Relaxed structures from a DFT study of these cases:
- (2,4-dimethylpentadienyl)(ethylcyclopentadienyl)ruthenium adsorbed on β-Si3N4(0001) with 6.0 OH and 6.0 NH per nm²
- the reaction O-H* + Ru(EtCp)(dmpd) → O-Ru(EtCp)* + Hdmpd (Ru(EtCp)(dmpd) = (2,4-dimethylpentadienyl)(ethylcyclopentadienyl)ruthenium) on β-Si3N4(0001) with 6.0 OH and 6.0 NH per nm²
- the reaction O-H* + Ru(EtCp)(dmpd) → O-Ru(dmpd)* + EtCpH (Ru(EtCp)(dmpd) = (2,4-dimethylpentadienyl)(ethylcyclopentadienyl)ruthenium) on β-Si3N4(0001) with 6.0 OH and 6.0 NH per nm²

They can include metastable forms and reference structures, such as a clean host or a free molecule. Learned potentials proposed many of the starting structures, and made any amorphous part.

A slab (C14H56N60O9RuSi45), relaxed in r2SCAN+rVV10 with the first 60 atoms held:
185
Lattice="13.1581 0 0 -6.5791 11.3953 0 0 0 30" pbc="T T F"
H 10.907 0.976 6
H 6.859 1.361 6
H 1.971 1.461 6
H 4.328 4.775 6
H 0.28 5.159 6
H 8.55 5.26 6
H -2.251 8.573 6
H 6.859 8.958 6
H 1.971 9.058 6
H 4.546 1.866 6.36
H -0.657 2.727 6.36
H 9.268 3.005 6.359
H -2.033 5.664 6.36
H 5.922 6.525 6.36
H 2.69 6.803 6.359
H 4.546 9.463 6.36
H -0.657 10.323 6.36
H -3.89 10.602 6.359
N 8.772 0 7.197
Si 10.487 0.212 7.197
Si 7.731 1.378 7.197
Si 1.52 2.207 7.197
N -0.203 2.392 7.197
N 4.609 2.426 7.197
N 8.752 2.779 7.197
N 2.193 3.798 7.197
Si 3.908 4.011 7.197
Si 1.152 5.177 7.197
Si 8.099 6.006 7.197
N -1.97 6.225 7.197
N 6.376 6.19 7.197
N 2.173 6.577 7.197
N -4.386 7.597 7.197
Si -2.672 7.809 7.197
Si 7.731 8.975 7.197
Si 1.52 9.804 7.197
N -0.203 9.989 7.197
N 4.609 10.023 7.197
N -4.406 10.375 7.197
N 4.386 0 8.649
N 10.985 1.02 8.649
N 1.97 1.372 8.649
N 6.782 1.406 8.649
Si 5.059 1.591 8.649
Si -1.152 2.42 8.649
Si 9.251 3.586 8.649
N -2.193 3.798 8.649
N 4.406 4.818 8.649
N 0.203 5.205 8.649
N 8.549 5.171 8.649
Si -1.52 5.39 8.649
Si 5.427 6.218 8.649
Si 2.672 7.384 8.649
N 4.386 7.597 8.649
N -2.173 8.617 8.649
N 1.97 8.969 8.649
N 6.782 9.003 8.649
Si 5.059 9.188 8.649
Si -1.152 10.017 8.649
Si -3.908 11.183 8.649
N 8.772 0 10.12
Si 10.493 0.2 10.099
Si 7.74 1.391 10.098
Si 1.504 2.209 10.098
N -0.221 2.397 10.101
N 4.614 2.408 10.1
N 8.766 2.791 10.1
N 2.194 3.797 10.115
Si 3.913 3.996 10.097
Si 1.161 5.187 10.099
Si 8.083 6.008 10.098
N -1.964 6.207 10.101
N 6.358 6.199 10.097
N 2.185 6.589 10.099
N -4.386 7.596 10.122
Si -2.665 7.794 10.099
Si 7.74 8.988 10.099
Si 1.503 9.807 10.098
N -0.222 9.994 10.101
N 4.614 10.007 10.1
N -4.393 10.388 10.1
N 1.942 1.375 11.549
N 6.8 1.426 11.549
N 4.419 4.794 11.545
N 8.516 5.173 11.549
N 1.939 8.974 11.55
N 10.995 0.995 11.552
Si 5.079 1.586 11.564
Si -1.163 2.406 11.568
Si 9.246 3.606 11.563
N 0.224 5.221 11.552
Si -1.497 5.386 11.567
Si 5.411 6.208 11.557
Si 2.663 7.405 11.561
N -2.168 8.592 11.551
N 6.8 9.026 11.551
Si 5.079 9.185 11.563
Si -1.167 10 11.565
Si -3.915 11.201 11.564
N 4.385 0 11.664
N -2.192 3.798 11.664
N 4.383 7.6 11.656
Si 10.47 0.22 13.017
Si 7.73 1.357 13.017
Si 1.539 2.22 13.016
N -0.166 2.418 12.975
N 4.577 2.446 12.971
N 8.757 2.733 12.968
Si 3.897 4.021 13.012
Si 1.159 5.158 13.016
Si 8.106 6.016 13.014
N -2.005 6.246 12.961
N 6.405 6.232 12.959
N 2.18 6.537 12.97
Si -2.688 7.811 13.017
Si 7.731 8.955 13.019
Si 1.534 9.813 13.018
N -0.17 10.015 12.972
N 4.567 10.039 12.971
N -4.401 10.329 12.971
N 2.203 3.797 13.124
N 2.192 11.394 13.144
N 8.771 7.594 13.155
H 4.108 1.828 13.634
H 9.537 2.628 13.617
H 2.952 6.44 13.63
H 6.098 6.941 13.625
H 4.103 9.418 13.633
H -3.631 10.24 13.633
H -0.476 10.726 13.636
H -0.473 3.118 13.653
H -2.363 5.626 13.686
H 8.401 4.213 14.204
H 5.266 5.203 14.247
H 1.876 8.029 14.233
H 1.871 0.445 14.254
O 10.921 1.087 14.323
O 6.754 1.321 14.323
O 2.068 1.393 14.32
H 11.834 1.412 14.254
H 6.027 1.961 14.253
O 4.35 4.892 14.316
O 8.57 5.164 14.322
O -2.232 8.68 14.325
O 6.75 8.92 14.324
H -1.313 8.986 14.251
O 2.055 8.98 14.321
H 6.024 9.561 14.251
O 0.245 5.067 14.353
H -0.463 5.705 14.497
H 10.275 3.518 15.391
H -2.885 6.157 15.941
C -2.186 4.034 16.032
C -2.182 5.432 16.324
H -0.891 2.358 16.764
C -1.153 3.405 16.786
H 7.559 5.302 16.832
H -2.306 8.243 16.966
H 0.054 7.427 17.146
H 8.15 3.025 17.218
C -1.144 5.685 17.275
C -0.521 4.431 17.563
C -0.721 7.018 17.808
C 7.579 5.546 17.895
C -1.855 8.028 17.936
H 7.918 6.579 18.003
C 8.621 3.238 18.175
Ru 10.538 4.24 18.167
H 0.314 4.291 18.234
H 6.553 5.483 18.27
H -1.49 8.969 18.35
C 8.463 4.579 18.637
H -2.637 7.641 18.592
H -0.236 6.868 18.776
H 8.6 2.397 18.854
C 9.252 5.088 19.715
H 9.131 6.145 19.937
C 10.713 3.095 19.985
H 9.98 2.304 20.055
H -1.45 2.783 20.292
C 10.382 4.447 20.307
H -1.917 6.346 20.901
H -0.82 4.958 21.022
C -1.853 5.285 21.15
H -2.1 5.169 22.21

A slab (C7H44N60O9RuSi45), relaxed in r2SCAN+rVV10 with the first 60 atoms held:
166
Lattice="13.1581 0 0 -6.5791 11.3953 0 0 0 30" pbc="T T F"
H 10.907 0.976 6
H 6.859 1.361 6
H 1.971 1.461 6
H 4.328 4.775 6
H 0.28 5.159 6
H 8.55 5.26 6
H -2.251 8.573 6
H 6.859 8.958 6
H 1.971 9.058 6
H 4.546 1.866 6.36
H -0.657 2.727 6.36
H 9.269 3.005 6.359
H -2.033 5.664 6.36
H 5.922 6.525 6.36
H 2.689 6.803 6.359
H 4.546 9.463 6.36
H -0.657 10.323 6.36
H -3.89 10.602 6.359
N 8.772 0 7.197
Si 10.487 0.212 7.197
Si 7.731 1.379 7.197
Si 1.52 2.207 7.197
N -0.203 2.392 7.197
N 4.609 2.426 7.197
N 8.752 2.779 7.197
N 2.193 3.798 7.197
Si 3.908 4.011 7.197
Si 1.152 5.177 7.197
Si 8.099 6.006 7.197
N -1.97 6.225 7.197
N 6.376 6.191 7.197
N 2.173 6.577 7.197
N -4.386 7.597 7.197
Si -2.672 7.809 7.197
Si 7.731 8.975 7.197
Si 1.52 9.804 7.197
N -0.203 9.989 7.197
N 4.609 10.023 7.197
N -4.406 10.375 7.197
N 4.386 0 8.649
N 10.985 1.02 8.649
N 1.97 1.372 8.649
N 6.783 1.406 8.649
Si 5.059 1.591 8.649
Si -1.152 2.42 8.649
Si 9.251 3.586 8.649
N -2.193 3.799 8.649
N 4.406 4.818 8.649
N 0.203 5.205 8.649
N 8.549 5.171 8.649
Si -1.52 5.389 8.649
Si 5.427 6.218 8.649
Si 2.672 7.384 8.649
N 4.386 7.597 8.649
N -2.173 8.617 8.649
N 1.97 8.969 8.649
N 6.782 9.003 8.649
Si 5.059 9.188 8.649
Si -1.152 10.017 8.649
Si -3.908 11.183 8.649
N 8.773 0.003 10.121
Si 10.493 0.199 10.099
Si 7.74 1.392 10.099
Si 1.505 2.209 10.098
N -0.22 2.398 10.099
N 4.613 2.406 10.101
N 8.769 2.789 10.096
N 2.193 3.798 10.122
Si 3.915 3.995 10.098
Si 1.162 5.19 10.098
Si 8.082 6.006 10.097
N -1.965 6.21 10.1
N 6.356 6.193 10.1
N 2.187 6.591 10.1
N 8.767 7.595 10.113
Si -2.671 7.798 10.1
Si 7.738 8.986 10.097
Si 1.508 9.808 10.098
N -0.219 9.99 10.1
N 4.616 10.007 10.099
N -4.397 10.388 10.098
N 8.519 5.168 11.545
N 1.974 8.987 11.544
N 6.798 9.026 11.549
N 11.001 0.993 11.552
N 1.94 1.375 11.552
N 6.8 1.433 11.551
Si 5.079 1.577 11.562
Si -1.165 2.408 11.561
Si 9.249 3.602 11.558
N 4.416 4.788 11.552
N 0.222 5.228 11.551
Si -1.499 5.392 11.564
Si 5.414 6.2 11.564
Si 2.669 7.409 11.561
N -2.185 8.597 11.552
Si 5.078 9.184 11.562
Si -1.163 9.992 11.567
Si -3.912 11.198 11.56
N -2.189 3.803 11.658
N 4.39 7.595 11.663
N -2.195 11.39 11.655
N -0.145 9.993 12.928
Si 10.474 0.223 13.021
Si 7.731 1.356 13.019
Si 1.533 2.218 13.016
N -0.17 2.427 12.972
N 4.561 2.433 12.97
N 8.775 2.723 12.957
Si 3.889 4.015 13.018
Si 1.154 5.164 13.018
Si 8.114 6.01 13.01
N -2.011 6.244 12.973
N 6.407 6.209 12.973
N 2.183 6.535 12.966
Si -2.685 7.824 13.027
Si 7.733 8.951 13.013
Si 1.535 9.815 13.014
N 4.571 10.039 12.973
N -4.402 10.331 12.97
N 8.765 7.588 13.124
N 8.778 0.001 13.165
N 2.191 3.798 13.156
H 4.084 1.805 13.617
H 9.545 2.633 13.618
H -0.471 3.152 13.623
H -2.479 5.62 13.63
H 2.948 6.455 13.634
H 6.11 6.933 13.628
H 4.094 9.417 13.626
H -3.634 10.251 13.64
H -0.615 10.249 13.792
H 6.014 2.029 14.145
H 1.886 0.414 14.186
H 11.858 1.414 14.221
H 8.456 4.222 14.221
H 5.273 5.2 14.223
H -0.549 5.788 14.236
H 6.019 9.553 14.225
O 10.948 1.087 14.324
O 2.045 1.367 14.317
O 6.759 1.425 14.326
O 4.361 4.874 14.323
O 0.172 5.14 14.322
O 8.635 5.173 14.313
H 1.833 8.047 14.263
O -2.231 8.644 14.34
O 6.753 8.922 14.321
O 2.054 8.99 14.328
H 4.946 0.961 15.881
Ru -2.148 9.566 16.013
H 0.845 11.057 15.974
C 4.737 0.169 16.582
H 2.499 0.154 16.7
C 0.627 10.837 17.02
C -3.135 11.134 17.018
H 1.087 9.873 17.248
C -0.848 10.736 17.205
H 7.378 1.514 17.637
H 8.886 0.603 17.742
C 7.807 0.545 17.895
C -2.947 10.042 17.921
C -1.547 9.806 18.04
H -3.731 9.461 18.381
H -1.085 9.009 18.603
H 7.618 0.361 18.954

A slab (C7H44N60O9RuSi45), relaxed in r2SCAN+rVV10 with the first 60 atoms held:
166
Lattice="13.1581 0 0 -6.5791 11.3953 0 0 0 30" pbc="T T F"
H 10.907 0.976 6
H 6.859 1.361 6
H 1.971 1.461 6
H 4.328 4.775 6
H 0.28 5.159 6
H 8.55 5.26 6
H -2.251 8.573 6
H 6.859 8.958 6
H 1.971 9.058 6
H 4.546 1.866 6.36
H -0.657 2.727 6.36
H 9.268 3.005 6.359
H -2.033 5.664 6.36
H 5.922 6.525 6.36
H 2.69 6.803 6.359
H 4.546 9.463 6.36
H -0.657 10.323 6.36
H -3.89 10.602 6.359
N 8.772 0 7.197
Si 10.487 0.212 7.197
Si 7.731 1.378 7.197
Si 1.52 2.207 7.197
N -0.203 2.392 7.197
N 4.609 2.426 7.197
N 8.752 2.779 7.197
N 2.193 3.798 7.197
Si 3.908 4.011 7.197
Si 1.152 5.177 7.197
Si 8.099 6.006 7.197
N -1.97 6.225 7.197
N 6.376 6.19 7.197
N 2.173 6.577 7.197
N -4.386 7.597 7.197
Si -2.672 7.809 7.197
Si 7.731 8.975 7.197
Si 1.52 9.804 7.197
N -0.203 9.989 7.197
N 4.609 10.023 7.197
N -4.406 10.375 7.197
N 4.386 0 8.649
N 10.985 1.02 8.649
N 1.97 1.372 8.649
N 6.782 1.406 8.649
Si 5.059 1.591 8.649
Si -1.152 2.42 8.649
Si 9.251 3.586 8.649
N -2.193 3.798 8.649
N 4.406 4.818 8.649
N 0.203 5.205 8.649
N 8.549 5.171 8.649
Si -1.52 5.39 8.649
Si 5.427 6.218 8.649
Si 2.672 7.384 8.649
N 4.386 7.597 8.649
N -2.173 8.617 8.649
N 1.97 8.969 8.649
N 6.782 9.003 8.649
Si 5.059 9.188 8.649
Si -1.152 10.017 8.649
Si -3.908 11.183 8.649
N 8.773 0.003 10.122
Si 10.493 0.199 10.099
Si 7.739 1.392 10.099
Si 1.505 2.209 10.098
N -0.22 2.398 10.1
N 4.613 2.406 10.102
N 8.768 2.789 10.097
N 2.193 3.799 10.123
Si 3.914 3.994 10.099
Si 1.161 5.191 10.099
Si 8.082 6.006 10.097
N -1.965 6.21 10.101
N 6.356 6.192 10.101
N 2.187 6.591 10.101
N 8.767 7.595 10.114
Si -2.671 7.798 10.1
Si 7.738 8.986 10.097
Si 1.508 9.808 10.098
N -0.219 9.99 10.101
N 4.615 10.007 10.099
N -4.398 10.388 10.098
N 8.519 5.168 11.545
N 1.975 8.987 11.544
N 6.797 9.025 11.548
N 11.001 0.994 11.551
N 1.941 1.376 11.552
N 6.8 1.432 11.552
Si 5.079 1.577 11.563
Si -1.164 2.409 11.561
Si 9.248 3.602 11.558
N 4.416 4.788 11.553
N 0.222 5.229 11.552
Si -1.5 5.393 11.566
Si 5.414 6.199 11.564
Si 2.668 7.408 11.562
N -2.186 8.598 11.551
Si 5.077 9.183 11.562
Si -1.163 9.993 11.568
Si -3.913 11.199 11.56
N -2.19 3.803 11.66
N 4.39 7.594 11.664
N -2.196 11.39 11.656
N -0.145 9.991 12.928
Si 10.475 0.223 13.019
Si 7.731 1.354 13.019
Si 1.534 2.218 13.016
N -0.169 2.426 12.971
N 4.562 2.434 12.971
N 8.772 2.724 12.958
Si 3.89 4.015 13.018
Si 1.154 5.163 13.018
Si 8.113 6.01 13.01
N -2.01 6.247 12.976
N 6.407 6.207 12.974
N 2.182 6.535 12.967
Si -2.687 7.827 13.026
Si 7.731 8.95 13.012
Si 1.535 9.816 13.013
N 4.572 10.039 12.973
N -4.406 10.332 12.969
N 8.763 7.588 13.123
N 8.78 0.001 13.16
N 2.192 3.798 13.155
H 4.095 1.806 13.625
H 9.543 2.634 13.619
H -0.471 3.149 13.625
H -2.484 5.623 13.63
H 2.948 6.456 13.635
H 6.11 6.931 13.628
H 4.096 9.418 13.626
H -3.638 10.252 13.638
H -0.613 10.241 13.796
H 1.876 0.42 14.204
H 11.859 1.41 14.225
H 6.014 2.012 14.175
H 8.458 4.223 14.222
H 5.271 5.199 14.226
H -0.556 5.776 14.227
H 6.018 9.551 14.225
O 10.947 1.087 14.323
O 2.044 1.372 14.321
O 6.766 1.413 14.332
O 4.36 4.875 14.324
O 0.171 5.137 14.322
O 8.637 5.175 14.313
H 1.827 8.051 14.268
O -2.244 8.659 14.335
O 6.751 8.919 14.319
O 2.052 8.993 14.331
Ru -2.101 9.541 16.026
H 6.118 0.448 16.191
H 3.435 0.773 16.379
H 1.176 9.742 16.795
C -1.136 11.249 16.792
C 4.024 0.02 16.882
C -0.763 10.1 17.565
C 0.619 9.563 17.718
C -3.064 10.372 17.719
H 0.571 8.479 17.854
H -4.104 10.192 17.945
C -1.962 9.572 18.143
H -2.025 8.671 18.735
H 1.412 11.29 18.771
C 1.344 10.209 18.902
H 2.356 9.814 18.992
H 0.817 10.016 19.838

A slab (C7H46N60O9RuSi45), relaxed in r2SCAN+rVV10 with the first 60 atoms held:
168
Lattice="13.1581 0 0 -6.5791 11.3953 0 0 0 30" pbc="T T F"
H 10.907 0.976 6
H 6.859 1.361 6
H 1.971 1.461 6
H 4.328 4.775 6
H 0.28 5.159 6
H 8.55 5.26 6
H -2.251 8.573 6
H 6.859 8.958 6
H 1.971 9.058 6
H 4.546 1.866 6.36
H -0.657 2.727 6.36
H 9.268 3.005 6.359
H -2.033 5.664 6.36
H 5.922 6.525 6.36
H 2.69 6.803 6.359
H 4.546 9.463 6.36
H -0.657 10.323 6.36
H -3.89 10.602 6.359
N 8.772 0 7.197
Si 10.487 0.212 7.197
Si 7.731 1.378 7.197
Si 1.52 2.207 7.197
N -0.203 2.392 7.197
N 4.609 2.426 7.197
N 8.752 2.779 7.197
N 2.193 3.798 7.197
Si 3.908 4.011 7.197
Si 1.152 5.177 7.197
Si 8.099 6.006 7.197
N -1.97 6.225 7.197
N 6.376 6.19 7.197
N 2.173 6.577 7.197
N -4.386 7.597 7.197
Si -2.672 7.809 7.197
Si 7.731 8.975 7.197
Si 1.52 9.804 7.197
N -0.203 9.989 7.197
N 4.609 10.023 7.197
N -4.406 10.375 7.197
N 4.386 0 8.649
N 10.985 1.02 8.649
N 1.97 1.372 8.649
N 6.782 1.406 8.649
Si 5.059 1.591 8.649
Si -1.152 2.42 8.649
Si 9.251 3.586 8.649
N -2.193 3.798 8.649
N 4.406 4.818 8.649
N 0.203 5.205 8.649
N 8.549 5.171 8.649
Si -1.52 5.39 8.649
Si 5.427 6.218 8.649
Si 2.672 7.384 8.649
N 4.386 7.597 8.649
N -2.173 8.617 8.649
N 1.97 8.969 8.649
N 6.782 9.003 8.649
Si 5.059 9.188 8.649
Si -1.152 10.017 8.649
Si -3.908 11.183 8.649
N 8.772 0 10.125
Si 10.493 0.198 10.098
Si 7.74 1.391 10.099
Si 1.511 2.213 10.103
N -0.218 2.397 10.101
N 4.616 2.412 10.097
N 8.769 2.789 10.1
N 2.194 3.804 10.116
Si 3.913 3.998 10.096
Si 1.159 5.191 10.098
Si 8.085 6.007 10.099
N -1.966 6.207 10.099
N 6.359 6.191 10.098
N 2.183 6.592 10.1
N -4.384 7.594 10.119
Si -2.664 7.797 10.102
Si 7.739 8.982 10.097
Si 1.501 9.806 10.099
N -0.224 9.995 10.102
N 4.612 10.005 10.099
N -4.399 10.387 10.099
N 4.42 4.792 11.547
N 6.791 8.98 11.539
N 11 0.992 11.55
N 1.961 1.395 11.554
N 6.8 1.434 11.552
Si 5.075 1.585 11.558
Si -1.157 2.404 11.566
Si 9.249 3.602 11.562
N 0.217 5.231 11.55
N 8.518 5.168 11.55
Si -1.505 5.39 11.564
Si 5.415 6.205 11.56
Si 2.66 7.405 11.562
N -2.165 8.591 11.555
N 1.938 8.975 11.553
Si 5.08 9.174 11.556
Si -1.175 10.006 11.566
Si -3.925 11.204 11.564
N 4.381 0.005 11.652
N -2.189 3.797 11.665
N 4.38 7.592 11.66
N -4.446 10.325 12.92
Si 10.472 0.212 13.011
Si 7.731 1.36 13.018
Si 1.548 2.203 13.04
N -0.163 2.416 12.982
N 4.564 2.44 12.971
N 8.768 2.728 12.97
Si 3.887 4.02 13.007
Si 1.151 5.162 13.014
Si 8.114 6.011 13.018
N -2.022 6.246 12.966
N 6.406 6.213 12.974
N 2.177 6.539 12.973
Si -2.698 7.835 13.031
Si 7.728 8.955 13.011
Si 1.529 9.816 13.019
N -0.172 10.025 12.969
N 4.562 10.029 12.961
N 2.192 3.808 13.138
N 8.773 0.001 13.16
N 8.764 7.59 13.152
H 4.067 1.811 13.604
H 9.545 2.63 13.623
H -0.457 3.149 13.628
H -2.492 5.624 13.625
H 2.956 6.438 13.624
H 6.114 6.949 13.619
H 4.097 9.405 13.62
H -0.49 10.724 13.639
H -4.103 10.705 13.794
H 11.881 1.412 14.13
H 5.993 1.961 14.179
H 8.451 4.216 14.216
H 5.281 5.223 14.178
H -0.575 5.763 14.206
H 1.868 8.027 14.221
H 6.026 9.574 14.222
O 10.979 1.074 14.304
O 2.082 1.347 14.308
O 6.74 1.349 14.316
O 4.374 4.886 14.308
O 0.164 5.139 14.318
O 8.626 5.167 14.319
O 6.749 8.933 14.321
H -1.298 8.97 14.262
O 2.046 8.977 14.322
O -2.207 8.645 14.354
H -0.93 2.114 16.091
Ru 1.776 1.702 16.208
H 3.307 3.941 16.229
C -0.08 2.514 16.641
H -0.076 3.597 16.68
C 2.41 3.594 16.738
H 1.615 4.331 16.731
H 12.151 0.093 17.28
H 4.752 2.555 17.519
C 0.326 1.702 17.754
C 2.638 2.714 17.85
C 12.676 0.498 18.147
C 4.037 2.46 18.339
C 1.59 1.903 18.37
H 6.713 11.108 18.587
H 4.146 1.473 18.788
H 11.913 0.784 18.877
H 1.887 1.155 19.098
H 4.311 3.21 19.087

A slab (C7H46N60O9RuSi45), relaxed in r2SCAN+rVV10 with the first 60 atoms held:
168
Lattice="13.1581 0 0 -6.5791 11.3953 0 0 0 30" pbc="T T F"
H 10.907 0.976 6
H 6.859 1.361 6
H 1.971 1.461 6
H 4.328 4.775 6
H 0.28 5.159 6
H 8.55 5.26 6
H -2.251 8.573 6
H 6.859 8.958 6
H 1.971 9.058 6
H 4.546 1.866 6.36
H -0.657 2.727 6.36
H 9.268 3.005 6.359
H -2.033 5.664 6.36
H 5.922 6.525 6.36
H 2.69 6.803 6.359
H 4.546 9.463 6.36
H -0.657 10.323 6.36
H -3.89 10.602 6.359
N 8.772 0 7.197
Si 10.487 0.212 7.197
Si 7.731 1.378 7.197
Si 1.52 2.207 7.197
N -0.203 2.392 7.197
N 4.609 2.426 7.197
N 8.752 2.779 7.197
N 2.193 3.798 7.197
Si 3.908 4.011 7.197
Si 1.152 5.177 7.197
Si 8.099 6.006 7.197
N -1.97 6.225 7.197
N 6.376 6.19 7.197
N 2.173 6.577 7.197
N -4.386 7.597 7.197
Si -2.672 7.809 7.197
Si 7.731 8.975 7.197
Si 1.52 9.804 7.197
N -0.203 9.989 7.197
N 4.609 10.023 7.197
N -4.406 10.375 7.197
N 4.386 0 8.649
N 10.985 1.02 8.649
N 1.97 1.372 8.649
N 6.782 1.406 8.649
Si 5.059 1.591 8.649
Si -1.152 2.42 8.649
Si 9.251 3.586 8.649
N -2.193 3.798 8.649
N 4.406 4.818 8.649
N 0.203 5.205 8.649
N 8.549 5.171 8.649
Si -1.52 5.39 8.649
Si 5.427 6.218 8.649
Si 2.672 7.384 8.649
N 4.386 7.597 8.649
N -2.173 8.617 8.649
N 1.97 8.969 8.649
N 6.782 9.003 8.649
Si 5.059 9.188 8.649
Si -1.152 10.017 8.649
Si -3.908 11.183 8.649
N 8.772 0 10.123
Si 10.494 0.199 10.099
Si 7.74 1.391 10.098
Si 1.51 2.213 10.101
N -0.218 2.397 10.102
N 4.616 2.413 10.097
N 8.769 2.789 10.1
N 2.194 3.804 10.115
Si 3.913 3.998 10.096
Si 1.159 5.191 10.097
Si 8.085 6.006 10.099
N -1.968 6.206 10.099
N 6.358 6.192 10.1
N 2.183 6.592 10.1
N -4.384 7.594 10.119
Si -2.665 7.796 10.102
Si 7.738 8.982 10.097
Si 1.501 9.807 10.099
N -0.224 9.994 10.102
N 4.612 10.005 10.1
N -4.399 10.386 10.098
N 1.962 1.393 11.549
N 4.418 4.794 11.549
N 0.216 5.23 11.547
N 6.791 8.983 11.54
N 11 0.992 11.552
N 6.8 1.432 11.55
Si 5.077 1.585 11.557
Si -1.154 2.402 11.57
Si 9.25 3.601 11.563
N 8.519 5.167 11.551
Si -1.506 5.389 11.564
Si 5.414 6.205 11.561
Si 2.66 7.405 11.563
N -2.165 8.591 11.555
N 1.939 8.975 11.552
Si 5.079 9.176 11.558
Si -1.175 10.005 11.566
Si -3.924 11.203 11.563
N 4.382 0.005 11.653
N -2.187 3.795 11.669
N 4.38 7.593 11.663
N -4.442 10.321 12.918
Si 10.472 0.215 13.014
Si 7.731 1.359 13.017
Si 1.552 2.199 13.035
N -0.158 2.408 12.986
N 4.568 2.441 12.968
N 8.767 2.728 12.97
Si 3.886 4.018 13.007
Si 1.149 5.159 13.009
Si 8.112 6.009 13.019
N -2.023 6.246 12.966
N 6.404 6.21 12.977
N 2.174 6.537 12.972
Si -2.7 7.833 13.03
Si 7.728 8.954 13.011
Si 1.529 9.816 13.018
N -0.172 10.023 12.969
N 4.565 10.032 12.966
N 2.19 3.806 13.133
N 8.773 0 13.157
N 8.762 7.588 13.154
H 4.068 1.812 13.599
H 9.543 2.628 13.624
H -0.453 3.139 13.635
H -2.493 5.623 13.623
H 2.951 6.438 13.625
H 6.111 6.943 13.624
H 4.096 9.409 13.622
H -0.488 10.725 13.638
H -4.053 10.667 13.786
H 11.864 1.416 14.179
H 5.995 1.958 14.185
H 8.452 4.214 14.218
H 5.265 5.207 14.214
H -0.578 5.76 14.201
H 1.864 8.028 14.225
H 6.024 9.575 14.215
O 10.956 1.082 14.312
O 6.74 1.344 14.316
O 2.131 1.351 14.29
O 4.356 4.873 14.323
O 0.159 5.132 14.311
O 8.625 5.165 14.321
O 6.749 8.936 14.322
H -1.303 8.972 14.262
O 2.048 8.978 14.321
O -2.212 8.648 14.352
H 2.523 4.243 16.03
Ru 1.884 1.617 16.206
H 12.392 1.025 16.417
C 1.872 3.634 16.654
H 0.876 4.049 16.757
C -0.068 1.727 16.871
H -0.458 2.739 16.912
H 4.496 3.541 17.111
H 6.654 10.549 17.629
C 2.533 2.935 17.719
C 0.729 1.174 17.933
C 3.982 3.205 18.014
C 1.904 1.837 18.374
H 4.496 2.329 18.412
C -6.117 11.178 18.433
H 4.065 4.012 18.748
H -5.224 10.707 18.844
H 2.533 1.273 19.057
H 6.276 11.205 19.215
